Relaxed structures: P21/m MoTe2(001) on R-3c AlF3(11-20)

5 cells of MoTe2(001) on 3 of AlF3(11-20), with [110] along [2-201]; the film is strained by −1.8% and −4.7% in the plane and +5.1% along its normal. The learned potential PET-MAD placed the film on the substrate, for up to three pairs of terminations. DFT then relaxed up to 6 Å on each side of the interface, with the rest of the substrate held and the rest of the film rigid, and the same atoms of each slab alone.

The interface (48 Al, 144 F, 20 Mo and 40 Te atoms), relaxed in r2SCAN+rVV10:
252
Lattice="0.3954 6.9142 0 -14.9908 0 0 0 0 48" pbc="T T F"
F -11.761 2.94 7.149
F -6.764 2.94 7.149
F -1.768 2.94 7.149
F -13.379 0.502 7.327
F -8.382 0.502 7.327
F -3.385 0.502 7.327
F -12.165 5.192 8.187
F -7.168 5.192 8.187
F -2.171 5.192 8.187
Al -12.262 3.441 8.627
Al -7.265 3.441 8.627
Al -2.268 3.441 8.627
Al -12.541 0.018 8.664
Al -7.545 0.018 8.664
Al -2.548 0.018 8.664
F -12.345 1.727 9.27
F -7.348 1.727 9.27
F -2.352 1.727 9.27
F -13.81 3.756 9.446
F -8.813 3.756 9.446
F -3.816 3.756 9.446
F -10.566 6.61 9.449
F -5.569 6.61 9.449
F -0.572 6.61 9.449
F -11.225 3.814 10.006
F -6.228 3.814 10.006
F -1.231 3.814 10.006
F -13.134 6.534 10.069
F -8.137 6.534 10.069
F -3.14 6.534 10.069
F -14.876 1.722 10.509
F -9.879 1.722 10.509
F -4.882 1.722 10.509
Al -10.017 0.002 10.978
Al -5.02 0.002 10.978
Al -0.023 0.002 10.978
Al -14.769 3.446 10.968
Al -9.772 3.446 10.968
Al -4.775 3.446 10.968
F -9.705 5.179 11.442
F -4.708 5.179 11.442
F 0.289 5.179 11.442
F -11.506 0.338 11.91
F -6.509 0.338 11.91
F -1.513 0.338 11.91
F -13.283 3.12 11.91
F -8.286 3.12 11.91
F -3.289 3.12 11.91
F -13.999 0.34 12.439
F -9.002 0.34 12.439
F -4.005 0.34 12.439
F -10.8 3.111 12.419
F -5.803 3.111 12.419
F -0.806 3.111 12.419
F -12.196 5.186 12.895
F -7.199 5.186 12.895
F -2.202 5.186 12.895
Al -12.492 0 13.38
Al -7.495 0 13.38
Al -2.498 0 13.38
Al -12.295 3.457 13.38
Al -7.298 3.457 13.38
Al -2.301 3.457 13.38
F -12.393 1.729 13.864
F -7.397 1.729 13.864
F -2.4 1.729 13.864
F -13.776 3.806 14.336
F -8.779 3.806 14.336
F -3.782 3.806 14.336
F -10.615 6.565 14.336
F -5.618 6.565 14.336
F -0.621 6.565 14.336
F -11.278 3.806 14.821
F -6.281 3.806 14.821
F -1.284 3.806 14.821
F -13.114 6.565 14.821
F -8.117 6.565 14.821
F -3.12 6.565 14.821
F -9.895 1.729 15.293
F -4.898 1.729 15.293
F 0.099 1.729 15.293
Al -9.994 0 15.777
Al -4.997 0 15.777
Al 0 0 15.777
Al -9.796 3.457 15.777
Al -4.799 3.457 15.777
Al 0.198 3.457 15.777
F -9.697 5.186 16.262
F -4.7 5.186 16.262
F 0.297 5.186 16.262
F -11.476 0.349 16.734
F -6.479 0.349 16.734
F -1.482 0.349 16.734
F -13.311 3.108 16.734
F -8.314 3.108 16.734
F -3.317 3.108 16.734
F -13.974 0.349 17.218
F -8.977 0.349 17.218
F -3.98 0.349 17.218
F -10.813 3.108 17.218
F -5.816 3.108 17.218
F -0.819 3.108 17.218
F -12.196 5.186 17.69
F -7.199 5.186 17.69
F -2.202 5.186 17.69
Al -12.492 0 18.175
Al -7.495 0 18.175
Al -2.498 0 18.175
Al -12.295 3.457 18.175
Al -7.298 3.457 18.175
Al -2.301 3.457 18.175
F -12.393 1.729 18.659
F -7.397 1.729 18.659
F -2.4 1.729 18.659
F -13.776 3.806 19.131
F -8.779 3.806 19.131
F -3.782 3.806 19.131
F -10.615 6.565 19.131
F -5.618 6.565 19.131
F -0.621 6.565 19.131
F -11.278 3.806 19.616
F -6.281 3.806 19.616
F -1.284 3.806 19.616
F -13.114 6.565 19.616
F -8.117 6.565 19.616
F -3.12 6.565 19.616
F -9.895 1.729 20.088
F -4.898 1.729 20.088
F 0.099 1.729 20.088
Al -9.994 0 20.572
Al -4.997 0 20.572
Al 0 0 20.572
Al -9.796 3.457 20.572
Al -4.799 3.457 20.572
Al 0.198 3.457 20.572
F -14.688 5.185 21.063
F -9.692 5.186 21.061
F -4.7 5.185 21.06
F -11.504 0.344 21.505
F -6.496 0.345 21.524
F -1.51 0.347 21.509
F -13.299 3.1 21.528
F -8.296 3.102 21.518
F -3.291 3.1 21.508
F -13.999 0.345 22.032
F -9.002 0.332 22.035
F -4.003 0.335 22.034
F -10.797 3.127 22.032
F -5.795 3.115 22.032
F -0.799 3.123 22.032
F -12.196 5.181 22.513
F -7.202 5.185 22.506
F -2.201 5.183 22.506
Al -12.517 0.005 22.968
Al -7.519 0.005 22.98
Al -2.521 0.005 22.973
Al -12.276 3.447 22.983
Al -7.278 3.448 22.971
Al -2.282 3.448 22.972
F -12.389 1.724 23.439
F -7.398 1.727 23.441
F -2.401 1.726 23.436
F -10.629 6.523 23.847
F -13.745 3.827 23.91
F -3.768 3.838 23.865
F -8.759 3.853 23.87
F -5.657 6.523 23.905
F -0.646 6.539 23.88
F -6.322 3.737 24.499
F -11.314 3.76 24.51
F -1.339 3.761 24.507
F -13.067 6.617 24.5
F -8.092 6.621 24.503
F -3.074 6.594 24.505
F -4.946 1.712 24.636
F -14.882 1.732 24.666
F -9.876 1.736 24.667
Al -10.076 0.022 25.265
Al -0.053 0.02 25.281
Al -14.758 3.444 25.301
Al -4.741 3.417 25.267
Al -9.73 3.457 25.28
Al -4.644 6.91 25.294
F -14.692 5.194 25.755
F -9.71 5.201 25.768
F -4.675 5.155 25.776
F -11.029 0.542 26.511
F -3.844 2.861 26.535
F -0.911 0.521 26.597
F -8.857 2.947 26.585
F -5.813 0.523 26.65
F -14.012 2.935 26.678
Te -9.4 1.242 29.332
Te -6.329 2.66 29.324
Te -12.111 6.783 29.337
Te -3.243 4.049 29.358
Te -0.183 5.399 29.358
Te -3.482 0.618 29.884
Te -0.421 1.997 29.902
Te -12.33 3.374 29.884
Te -9.247 4.766 29.877
Te -6.162 6.152 29.889
Mo -7.599 1.386 31.316
Mo -4.531 2.769 31.323
Mo -13.371 5.519 31.34
Mo -10.294 6.905 31.319
Mo -1.456 4.142 31.355
Mo -13.241 1.297 31.509
Mo -10.157 2.682 31.495
Mo -7.076 4.077 31.497
Mo -3.993 5.464 31.52
Mo -0.931 6.834 31.523
Te -5.448 0.695 32.934
Te -11.197 4.829 32.937
Te -8.12 6.223 32.926
Te -2.374 2.067 32.95
Te -14.274 3.441 32.95
Te -14.508 0.035 33.515
Te -11.429 1.413 33.498
Te -8.353 2.804 33.49
Te -5.282 4.189 33.503
Te -2.204 5.574 33.526
Te -3.905 1.326 36.688
Te -0.828 2.709 36.688
Te -12.742 4.092 36.688
Te -9.664 5.475 36.688
Te -6.587 6.858 36.688
Te -12.934 0.625 37.235
Te -9.857 2.008 37.235
Te -6.78 3.391 37.235
Te -3.702 4.774 37.235
Te -0.625 6.157 37.235
Mo -5.713 1.245 38.682
Mo -2.636 2.628 38.682
Mo -14.55 4.011 38.682
Mo -11.472 5.393 38.682
Mo -8.395 6.776 38.682
Mo -0.11 1.308 38.875
Mo -12.024 2.691 38.875
Mo -8.947 4.074 38.875
Mo -5.869 5.457 38.875
Mo -2.792 6.84 38.875
Te -10.956 0.54 40.334
Te -7.878 1.923 40.334
Te -4.801 3.306 40.334
Te -1.724 4.689 40.334
Te -13.637 6.072 40.334
Te -1.911 1.216 40.863
Te -13.824 2.599 40.863
Te -10.747 3.982 40.863
Te -7.67 5.365 40.863
Te -4.593 6.748 40.863

The strained slab of P21/m MoTe2(001) alone (20 Mo and 40 Te atoms), relaxed in r2SCAN+rVV10:
60
Lattice="0.3954 6.9142 0 -14.9908 0 0 0 0 25.6" pbc="T T F"
Te -9.472 1.281 7.061
Te -6.394 2.664 7.062
Te -3.317 4.047 7.061
Te -0.24 5.429 7.061
Te -12.153 6.812 7.062
Te -3.545 0.634 7.612
Te -0.468 2.017 7.612
Te -12.381 3.4 7.612
Te -9.304 4.782 7.612
Te -6.227 6.165 7.612
Mo -10.748 0.015 9.051
Mo -7.671 1.398 9.05
Mo -4.593 2.781 9.05
Mo -1.516 4.163 9.05
Mo -13.43 5.546 9.051
Mo -13.288 1.325 9.235
Mo -10.21 2.708 9.235
Mo -7.133 4.091 9.235
Mo -4.056 5.474 9.235
Mo -0.978 6.857 9.235
Te -5.501 0.707 10.667
Te -2.424 2.09 10.667
Te -14.337 3.472 10.667
Te -11.26 4.855 10.667
Te -8.183 6.238 10.667
Te -14.56 0.051 11.227
Te -11.483 1.433 11.227
Te -8.406 2.816 11.227
Te -5.329 4.199 11.227
Te -2.252 5.582 11.227
Te -3.71 0.846 14.356
Te -0.633 2.229 14.356
Te -12.546 3.611 14.356
Te -9.469 4.994 14.356
Te -6.391 6.377 14.356
Te -12.738 0.145 14.903
Te -9.661 1.528 14.903
Te -6.584 2.911 14.903
Te -3.507 4.293 14.903
Te -0.429 5.676 14.903
Mo -5.518 0.764 16.351
Mo -2.44 2.147 16.351
Mo -14.354 3.53 16.351
Mo -11.277 4.913 16.351
Mo -8.2 6.296 16.351
Mo -14.905 0.828 16.543
Mo -11.828 2.211 16.543
Mo -8.751 3.594 16.543
Mo -5.674 4.976 16.543
Mo -2.596 6.359 16.543
Te -10.76 0.06 18.002
Te -7.683 1.443 18.002
Te -4.605 2.826 18.002
Te -1.528 4.208 18.002
Te -13.442 5.591 18.002
Te -1.715 0.736 18.532
Te -13.629 2.119 18.532
Te -10.551 3.502 18.532
Te -7.474 4.884 18.532
Te -4.397 6.267 18.532

The interface (48 Al, 144 F, 20 Mo and 40 Te atoms), relaxed in r2SCAN+rVV10:
252
Lattice="0.3954 6.9142 0 -14.9908 0 0 0 0 48" pbc="T T F"
F -11.761 2.94 7.143
F -6.764 2.94 7.143
F -1.768 2.94 7.143
F -13.379 0.502 7.321
F -8.382 0.502 7.321
F -3.385 0.502 7.321
F -12.165 5.192 8.181
F -7.168 5.192 8.181
F -2.171 5.192 8.181
Al -12.262 3.441 8.621
Al -7.265 3.441 8.621
Al -2.268 3.441 8.621
Al -12.541 0.018 8.657
Al -7.545 0.018 8.657
Al -2.548 0.018 8.657
F -12.345 1.727 9.264
F -7.348 1.727 9.264
F -2.352 1.727 9.264
F -13.81 3.756 9.44
F -8.813 3.756 9.44
F -3.816 3.756 9.44
F -10.566 6.61 9.443
F -5.569 6.61 9.443
F -0.572 6.61 9.443
F -11.225 3.814 10
F -6.228 3.814 10
F -1.231 3.814 10
F -13.134 6.534 10.063
F -8.137 6.534 10.063
F -3.14 6.534 10.063
F -14.876 1.722 10.503
F -9.879 1.722 10.503
F -4.882 1.722 10.503
Al -10.017 0.002 10.972
Al -5.02 0.002 10.972
Al -0.023 0.002 10.972
Al -14.769 3.446 10.962
Al -9.772 3.446 10.962
Al -4.775 3.446 10.962
F -9.705 5.179 11.436
F -4.708 5.179 11.436
F 0.289 5.179 11.436
F -11.506 0.338 11.904
F -6.509 0.338 11.904
F -1.513 0.338 11.904
F -13.283 3.12 11.904
F -8.286 3.12 11.904
F -3.289 3.12 11.904
F -13.999 0.34 12.433
F -9.002 0.34 12.433
F -4.005 0.34 12.433
F -10.8 3.111 12.412
F -5.803 3.111 12.412
F -0.806 3.111 12.412
F -12.196 5.186 12.889
F -7.199 5.186 12.889
F -2.202 5.186 12.889
Al -12.492 0 13.373
Al -7.495 0 13.373
Al -2.498 0 13.373
Al -12.295 3.457 13.373
Al -7.298 3.457 13.373
Al -2.301 3.457 13.373
F -12.393 1.729 13.858
F -7.397 1.729 13.858
F -2.4 1.729 13.858
F -13.776 3.806 14.33
F -8.779 3.806 14.33
F -3.782 3.806 14.33
F -10.615 6.565 14.33
F -5.618 6.565 14.33
F -0.621 6.565 14.33
F -11.278 3.806 14.814
F -6.281 3.806 14.814
F -1.284 3.806 14.814
F -13.114 6.565 14.814
F -8.117 6.565 14.814
F -3.12 6.565 14.814
F -9.895 1.729 15.286
F -4.898 1.729 15.286
F 0.099 1.729 15.286
Al -9.994 0 15.771
Al -4.997 0 15.771
Al 0 0 15.771
Al -9.796 3.457 15.771
Al -4.799 3.457 15.771
Al 0.198 3.457 15.771
F -9.697 5.186 16.255
F -4.7 5.186 16.255
F 0.297 5.186 16.255
F -11.476 0.349 16.727
F -6.479 0.349 16.727
F -1.482 0.349 16.727
F -13.311 3.108 16.727
F -8.314 3.108 16.727
F -3.317 3.108 16.727
F -13.974 0.349 17.212
F -8.977 0.349 17.212
F -3.98 0.349 17.212
F -10.813 3.108 17.212
F -5.816 3.108 17.212
F -0.819 3.108 17.212
F -12.196 5.186 17.684
F -7.199 5.186 17.684
F -2.202 5.186 17.684
Al -12.492 0 18.169
Al -7.495 0 18.169
Al -2.498 0 18.169
Al -12.295 3.457 18.169
Al -7.298 3.457 18.169
Al -2.301 3.457 18.169
F -12.393 1.729 18.653
F -7.397 1.729 18.653
F -2.4 1.729 18.653
F -13.776 3.806 19.125
F -8.779 3.806 19.125
F -3.782 3.806 19.125
F -10.615 6.565 19.125
F -5.618 6.565 19.125
F -0.621 6.565 19.125
F -11.278 3.806 19.61
F -6.281 3.806 19.61
F -1.284 3.806 19.61
F -13.114 6.565 19.61
F -8.117 6.565 19.61
F -3.12 6.565 19.61
F -9.895 1.729 20.082
F -4.898 1.729 20.082
F 0.099 1.729 20.082
Al -9.994 0 20.566
Al -4.997 0 20.566
Al 0 0 20.566
Al -9.796 3.457 20.566
Al -4.799 3.457 20.566
Al 0.198 3.457 20.566
F -9.698 5.187 21.055
F -4.698 5.185 21.051
F 0.295 5.186 21.057
F -11.504 0.34 21.496
F -6.503 0.342 21.504
F -1.501 0.345 21.51
F -13.285 3.108 21.498
F -8.292 3.114 21.503
F -3.288 3.117 21.5
F -14.005 0.333 22.035
F -9.016 0.338 22.037
F -4.005 0.339 22.029
F -10.78 3.113 22.035
F -5.787 3.119 22.031
F -0.786 3.122 22.032
F -12.196 5.185 22.496
F -7.2 5.186 22.483
F -2.201 5.187 22.504
Al -12.515 0.006 22.961
Al -7.522 0.006 22.96
Al -2.523 0.009 22.968
Al -12.269 3.449 22.961
Al -2.273 3.45 22.962
Al -7.277 3.451 22.96
F -12.392 1.727 23.416
F -7.398 1.728 23.414
F -2.41 1.731 23.421
F -13.743 3.836 23.876
F -3.754 3.835 23.865
F -8.75 3.86 23.878
F -10.638 6.529 23.863
F -5.652 6.508 23.872
F -0.652 6.542 23.888
F -6.326 3.748 24.49
F -1.319 3.749 24.489
F -11.309 3.761 24.486
F -13.068 6.627 24.492
F -8.08 6.618 24.488
F -3.087 6.617 24.495
F -9.869 1.746 24.638
F -4.923 1.709 24.629
F 0.094 1.728 24.655
Al -10.053 0.034 25.264
Al -0.048 0.018 25.29
Al -14.733 3.438 25.28
Al -4.745 3.42 25.261
Al -9.737 3.46 25.283
Al -4.668 6.912 25.279
F 0.291 5.182 25.747
F -9.709 5.209 25.769
F -4.692 5.162 25.761
F -10.931 0.583 26.545
F -5.931 0.508 26.583
F -0.849 0.524 26.636
F -13.896 2.936 26.602
F -3.88 2.871 26.551
F -8.892 2.95 26.601
Te -8.934 1.005 29.357
Te -5.863 2.427 29.359
Te -2.761 3.812 29.378
Te 0.296 5.177 29.39
Te -11.639 6.546 29.377
Te -2.936 0.298 29.918
Te -14.854 1.675 29.932
Te -11.786 3.051 29.91
Te -8.714 4.435 29.911
Te -5.624 5.82 29.912
Mo -10.74 0.9 31.35
Mo -7.668 2.284 31.345
Mo -4.58 3.681 31.353
Mo -1.5 5.07 31.379
Mo -13.42 6.443 31.382
Mo -5.11 0.989 31.524
Mo -2.028 2.378 31.546
Mo -10.884 5.122 31.541
Mo -7.798 6.508 31.529
Mo -13.944 3.749 31.552
Te -0.995 0.233 32.986
Te -12.897 1.603 32.98
Te -9.827 2.978 32.962
Te -6.754 4.366 32.959
Te -3.681 5.763 32.968
Te -6.913 0.863 33.52
Te -3.841 2.252 33.53
Te -0.756 3.634 33.549
Te -9.593 6.39 33.528
Te -12.667 5.008 33.551
Te -14.284 0.559 36.685
Te -11.207 1.942 36.685
Te -8.13 3.324 36.685
Te -5.053 4.707 36.685
Te -1.975 6.09 36.685
Te -5.262 1.263 37.229
Te -2.185 2.645 37.229
Te -14.098 4.028 37.229
Te -11.021 5.411 37.229
Te -7.944 6.794 37.229
Mo -12.482 0.648 38.682
Mo -9.405 2.031 38.682
Mo -6.327 3.414 38.682
Mo -3.25 4.797 38.682
Mo -0.173 6.18 38.682
Mo -3.092 0.588 38.87
Mo -0.015 1.971 38.87
Mo -11.928 3.353 38.87
Mo -8.851 4.736 38.87
Mo -5.774 6.119 38.87
Te -7.237 1.349 40.331
Te -4.16 2.732 40.331
Te -1.083 4.115 40.331
Te -12.996 5.497 40.331
Te -9.919 6.88 40.331
Te -1.287 0.676 40.86
Te -13.201 2.059 40.86
Te -10.124 3.442 40.86
Te -7.046 4.825 40.86
Te -3.969 6.207 40.86

The strained slab of P21/m MoTe2(001) alone (20 Mo and 40 Te atoms), relaxed in r2SCAN+rVV10:
60
Lattice="0.3954 6.9142 0 -14.9908 0 0 0 0 25.6" pbc="T T F"
Te -8.919 1.008 7.055
Te -5.842 2.39 7.055
Te -2.765 3.773 7.055
Te -14.678 5.156 7.055
Te -11.601 6.539 7.055
Te -2.926 0.271 7.607
Te -14.84 1.654 7.607
Te -11.763 3.037 7.607
Te -8.685 4.42 7.607
Te -5.608 5.802 7.607
Mo -10.72 0.892 9.048
Mo -7.643 2.275 9.048
Mo -4.566 3.657 9.048
Mo -1.489 5.04 9.048
Mo -13.402 6.423 9.048
Mo -5.094 0.965 9.223
Mo -2.017 2.348 9.223
Mo -13.93 3.731 9.223
Mo -10.853 5.114 9.223
Mo -7.776 6.496 9.223
Te -0.975 0.205 10.66
Te -12.888 1.588 10.66
Te -9.811 2.971 10.66
Te -6.734 4.353 10.66
Te -3.657 5.736 10.66
Te -6.891 0.842 11.22
Te -3.814 2.225 11.22
Te -0.737 3.608 11.22
Te -12.65 4.99 11.22
Te -9.573 6.373 11.22
Te -14.159 0.296 14.357
Te -11.081 1.679 14.357
Te -8.004 3.062 14.357
Te -4.927 4.445 14.357
Te -1.85 5.828 14.357
Te -5.137 1 14.901
Te -2.059 2.383 14.901
Te -13.973 3.766 14.901
Te -10.896 5.149 14.901
Te -7.818 6.532 14.901
Mo -12.357 0.386 16.353
Mo -9.279 1.769 16.353
Mo -6.202 3.151 16.353
Mo -3.125 4.534 16.353
Mo -0.048 5.917 16.353
Mo -2.966 0.325 16.542
Mo -14.88 1.708 16.542
Mo -11.803 3.091 16.542
Mo -8.726 4.474 16.542
Mo -5.648 5.857 16.542
Te -7.112 1.087 18.003
Te -4.035 2.469 18.003
Te -0.957 3.852 18.003
Te -12.871 5.235 18.003
Te -9.794 6.618 18.003
Te -1.162 0.414 18.532
Te -13.075 1.797 18.532
Te -9.998 3.179 18.532
Te -6.921 4.562 18.532
Te -3.844 5.945 18.532
